Relaxed surfaces of TcTa2O7 (I-4m2)

Miller indices refer to the conventional cell with roughly a = 3.9 Å, c = 17.6 Å. A slab's termination, or an adsorbate's site, needn't be the most stable one. Unless it was free, the lattice is the bulk crystal's, which may come from another functional.

A (001) slab (56 O, 16 Ta and 8 Tc atoms, net moment 4 μB), relaxed in r2SCAN with the first 40 atoms held:
80
Lattice="5.4845 0 0 0 10.9689 0 0 0 31.0653" pbc="T T F"
O 1.371 1.371 12.316
O 4.113 4.113 12.316
O 1.371 6.856 12.316
O 4.113 9.598 12.316
O 0 0 14.218
Ta 1.371 1.371 14.223
O 2.742 2.742 14.218
Ta 4.113 4.113 14.223
O 0 5.484 14.218
Ta 1.371 6.856 14.223
O 2.742 8.227 14.218
Ta 4.113 9.598 14.223
O 2.742 0 14.716
O 0 2.742 14.716
O 2.742 5.484 14.716
O 0 8.227 14.716
O 1.371 1.371 16.349
O 4.113 4.113 16.349
O 1.371 6.856 16.349
O 4.113 9.598 16.349
Tc 2.742 0 16.765
Tc 0 2.742 16.765
Tc 2.742 5.484 16.765
Tc 0 8.227 16.765
O 4.113 1.371 17.182
O 1.371 4.113 17.182
O 4.113 6.856 17.182
O 1.371 9.598 17.182
O 2.742 0 18.815
O 0 2.742 18.815
O 2.742 5.484 18.815
O 0 8.227 18.815
O 0 0 19.313
Ta 4.113 1.371 19.308
O 2.742 2.742 19.313
Ta 1.371 4.113 19.308
O 0 5.484 19.313
Ta 4.113 6.856 19.308
O 2.742 8.227 19.313
Ta 1.371 9.598 19.308
O 3.443 7.547 6.689
O 1.674 3.894 6.98
O 4.084 1.374 7.475
O 1.342 9.528 7.483
Tc 5.427 0.062 7.688
Tc 2.824 2.69 7.9
Tc 2.605 8.342 7.885
Tc 0.558 4.948 8.088
O 1.346 1.373 8.298
O 4.279 4.063 8.278
O 1.378 6.793 8.279
O 4.038 9.647 8.298
O 2.836 8.117 9.848
O 2.917 2.586 9.894
O 5.34 5.636 10.009
O 5.311 0.171 10.11
O 2.588 5.358 10.345
Ta 1.268 1.426 10.405
O 0.163 2.941 10.408
Ta 4.046 4.191 10.415
Ta 1.26 6.939 10.421
O 0.083 8.366 10.369
Ta 4.048 9.734 10.416
O 2.562 10.848 10.417
O 4.114 1.369 21.214
O 1.371 4.111 21.214
O 4.114 6.854 21.214
O 1.371 9.596 21.214
Ta 4.114 1.368 23.088
Ta 1.371 4.111 23.088
Ta 4.114 6.853 23.088
Ta 1.371 9.595 23.088
O 0.003 2.736 23.407
O 2.744 5.479 23.405
O 0.003 8.22 23.406
O 2.745 10.963 23.406
O 2.744 2.737 23.457
O 0.001 5.479 23.458
O 2.744 8.221 23.458
O 0.002 10.963 23.457

A (001) slab (56 O, 16 Ta and 8 Tc atoms), relaxed in r2SCAN:
80
Lattice="5.4845 0 0 0 10.9689 0 0 0 32.6982" pbc="T T F"
O 1.472 6.845 7.38
O 4.012 9.608 7.38
O 2.742 2.742 8.916
O 0.24 0.107 9.077
O 5.244 5.378 9.077
Ta 1.376 6.898 9.082
Ta 4.109 9.556 9.082
O 2.742 8.227 9.435
Ta 1.458 1.373 9.585
Ta 4.027 4.112 9.585
O 0 8.227 9.748
O 2.934 0.074 9.87
O 0 2.742 9.908
O 2.55 5.41 9.87
O 1.444 1.393 11.496
O 4.04 4.092 11.496
O 1.305 6.865 11.746
O 4.179 9.589 11.746
Tc 0 8.227 11.818
Tc 2.599 5.573 11.922
Tc 2.886 10.88 11.922
Tc 0 2.742 11.963
O 4.148 1.365 12.313
O 1.336 4.119 12.313
O 4.095 6.839 12.293
O 1.39 9.614 12.293
O 0 8.227 13.904
O 0 2.742 13.993
O 2.719 5.497 13.966
O 2.765 10.956 13.966
O 2.742 2.742 14.411
Ta 4.123 6.868 14.386
O 2.742 8.227 14.445
Ta 1.361 9.585 14.386
O 0.011 0.015 14.451
Ta 4.108 1.364 14.499
Ta 1.377 4.121 14.499
O 5.474 5.469 14.451
O 4.142 6.872 16.319
O 1.343 9.581 16.319
O 4.085 1.388 16.379
O 1.399 4.097 16.379
O 2.731 5.499 18.247
Ta 4.119 6.848 18.199
Ta 1.366 9.605 18.199
O 2.753 10.954 18.247
Ta 4.104 1.384 18.312
O 0 2.742 18.253
Ta 1.381 4.101 18.312
O 0 8.227 18.288
O 0.023 0.012 18.732
O 5.462 5.472 18.732
O 2.742 8.227 18.705
O 2.742 2.742 18.794
O 4.132 1.355 20.405
O 1.353 4.13 20.405
O 4.078 6.85 20.385
O 1.406 9.604 20.385
Tc 2.742 8.227 20.736
Tc 0.143 0.089 20.776
Tc 5.341 5.395 20.776
Tc 2.742 2.742 20.88
O 1.437 1.38 20.953
O 4.047 4.104 20.953
O 1.298 6.877 21.202
O 4.187 9.576 21.202
O 5.292 5.559 22.829
O 2.742 8.227 22.79
O 0.192 10.895 22.829
O 2.742 2.742 22.951
Ta 1.284 6.857 23.113
Ta 4.2 9.596 23.113
O 0 2.742 23.264
Ta 1.367 1.413 23.616
Ta 4.118 4.071 23.616
O 2.502 5.591 23.622
O 2.983 10.862 23.622
O 0 8.227 23.782
O 1.27 1.361 25.318
O 4.215 4.124 25.318

A (114) slab (42 O, 12 Ta and 6 Tc atoms), relaxed in r2SCAN with the first 37 atoms held:
60
Lattice="5.4845 0 0 -2.7422 10.4534 0 0 0 30.903" pbc="T T F"
O 1.371 2.186 11.731
O 2.742 10.106 11.781
O 0 5.004 11.858
O 1.371 7.767 11.95
O 2.742 0.076 12.042
O 2.742 5.428 12.119
O 4.113 2.895 12.168
Ta 1.371 9.391 12.95
Tc 2.742 1.821 13.117
Ta 4.113 4.705 13.284
O 4.113 0.747 14.066
O 0 8.667 14.115
O 2.742 3.565 14.192
O -1.371 6.328 14.284
O 2.742 9.091 14.376
O 1.371 1.456 14.503
O 0 3.99 14.453
Ta -1.371 7.952 15.285
Tc 0 0.382 15.452
Ta 1.371 3.266 15.618
O 2.742 7.228 16.45
O -1.371 9.762 16.4
O 0 2.127 16.527
O 1.371 4.89 16.619
O 0 7.652 16.711
O 4.113 0.017 16.837
O 2.742 2.551 16.788
Ta 1.371 6.513 17.619
Tc 0 9.397 17.786
Ta 4.113 1.827 17.953
O 1.371 8.323 18.735
O 0 5.79 18.784
O 2.742 0.688 18.861
O 4.113 3.451 18.953
O 2.742 6.214 19.045
O 0 1.112 19.122
O -1.371 9.032 19.172
O -1.535 6.291 7.469
O 0.567 8.27 7.457
Ta -0.769 7.824 8.455
Tc 3.063 5.136 8.668
O 4.182 3.962 9.441
O -1.217 9.55 9.362
O 2.716 6.711 9.639
O 0.162 1.599 9.679
O 1.43 4.436 9.766
O 0.016 6.931 9.848
Ta 1.205 0.407 10.666
Tc 0.006 3.289 10.676
Ta 1.401 6.121 10.98
Ta -1.194 5.094 20.106
Tc 2.884 7.896 20.068
Ta 1.183 0.32 20.229
O -1.371 6.835 21.025
O 2.871 4.366 21.232
O 2.857 9.582 21.171
O 0.027 4.341 21.323
O 1.688 1.566 21.533
Ta 1.519 3.438 22.066
O 1.618 3.645 23.772

A (101) slab (42 O, 12 Ta and 6 Tc atoms, net moment 0.1 μB), relaxed in r2SCAN with the first 20 atoms held:
60
Lattice="7.7562 0 0 -1.9391 9.1079 0 0 0 25.6366" pbc="T T F"
O 1.939 0.425 11.239
O 5.817 0.425 11.239
O 1.939 4.629 12.155
O 5.817 4.629 12.155
Tc 1.939 6.631 12.591
Tc 5.817 6.631 12.591
O 0 7.038 12.68
O 3.878 7.038 12.68
O 1.939 8.633 13.028
O 5.817 8.633 13.028
Ta 1.939 0.007 13.133
Ta 5.817 0.007 13.133
O 1.939 1.871 13.539
O 5.817 1.871 13.539
O 0 3.729 13.944
Ta 1.939 3.734 13.945
O 3.878 3.729 13.944
Ta 5.817 3.734 13.945
O 1.939 5.811 14.397
O 5.817 5.811 14.397
O 1.94 1.181 7.333
O 5.817 1.18 7.332
O 1.938 5.574 8.462
O 5.817 5.573 8.462
O 0 7.785 8.775
O 3.878 7.785 8.775
Ta 1.939 0.887 9.028
Ta 5.817 0.887 9.028
Tc 1.939 7.429 8.958
Tc 5.817 7.429 8.958
O 0 0.328 9.189
O 3.878 0.328 9.189
O 1.939 2.736 9.611
O 5.817 2.736 9.61
Ta 1.936 4.528 10.043
Ta 5.814 4.528 10.042
O -0.001 4.649 10.259
O 3.877 4.649 10.259
O 1.939 6.795 10.686
O 5.817 6.796 10.687
O 0.003 8.787 15.179
O 3.875 8.786 15.179
O 1.939 3.635 15.996
O 5.817 3.64 15.997
Tc 1.939 5.75 16.447
Tc 5.818 5.743 16.447
O -0.001 6.216 16.665
O 3.879 6.217 16.665
Ta 0.001 8.309 16.884
Ta 3.877 8.308 16.883
O 1.939 7.77 17.116
O 5.817 7.766 17.11
O 1.937 0.842 17.747
O 5.818 0.84 17.748
Ta 1.938 2.986 17.75
Ta 5.816 2.983 17.753
O -0.001 2.754 18.072
O 3.878 2.753 18.072
O 1.94 4.762 18.27
O 5.817 4.76 18.271

A (103) slab (56 O, 16 Ta and 8 Tc atoms), relaxed in r2SCAN with the first 30 atoms held:
80
Lattice="7.7562 0 0 1.939 10.6317 0 0 0 28.1164" pbc="T T F"
O 1.939 10.225 11.817
O 5.817 10.225 11.817
Ta 1.939 0.006 12.087
Ta 5.817 0.006 12.087
O 1.939 7.1 12.091
O 5.817 7.1 12.091
O 1.939 4.673 12.821
O 5.817 4.673 12.821
O 1.939 1.603 13.131
O 5.817 1.603 13.131
O 3.878 9.581 13.713
O 7.756 9.581 13.713
Tc 1.939 6.388 13.942
Tc 5.817 6.388 13.942
Ta 1.939 3.199 14.174
O 3.878 3.195 14.172
Ta 5.817 3.199 14.174
O 7.756 3.195 14.172
O 3.878 6.736 14.17
O 7.756 6.736 14.17
O 1.939 8.103 15.063
O 5.817 8.103 15.063
O 1.939 4.978 15.337
O 5.817 4.978 15.337
Ta 3.878 8.516 15.333
Ta 7.756 8.516 15.333
O 1.939 2.551 16.067
O 5.817 2.551 16.067
O 3.878 10.112 16.377
O 7.756 10.112 16.377
O 2.073 0.739 7.464
O 5.951 0.739 7.464
Tc 0.237 0.274 7.876
Tc 4.115 0.274 7.876
O 3.874 2.245 8.325
O 7.752 2.245 8.325
Ta 1.92 2.165 8.941
Ta 5.799 2.164 8.941
O 1.886 9.522 8.933
O 5.764 9.522 8.933
O 1.935 3.928 9.514
O 5.813 3.928 9.514
O 1.944 6.838 9.621
O 5.822 6.838 9.621
O 2.037 1.239 10.485
O 5.915 1.239 10.485
Tc 1.914 8.476 10.614
Tc 5.792 8.476 10.614
Ta 1.961 5.401 10.847
Ta 5.839 5.401 10.847
O 3.882 5.188 10.948
O 7.76 5.188 10.948
O 3.863 8.924 10.869
O 7.741 8.924 10.869
O 3.848 7.562 16.944
O 7.725 7.562 16.944
Tc 1.805 4.249 17.206
Tc 5.683 4.251 17.206
Ta 2.041 1.075 17.417
Ta 5.92 1.075 17.416
O 3.842 4.631 17.386
O 7.721 4.631 17.387
O 3.913 1.086 17.493
O 7.791 1.087 17.493
O 1.875 5.956 18.23
O 5.753 5.958 18.228
O 2.044 2.964 18.433
O 5.921 2.965 18.432
Ta 3.814 6.343 18.623
Ta 7.692 6.343 18.623
O 1.945 0.355 19.303
O 5.822 0.355 19.303
O 3.868 8.218 19.513
O 7.754 8.219 19.513
O 3.808 5.739 20.256
O 7.68 5.74 20.257
Ta 3.875 9.67 20.519
Ta 7.754 9.671 20.518
O 1.936 9.718 21.1
O 5.814 9.714 21.099
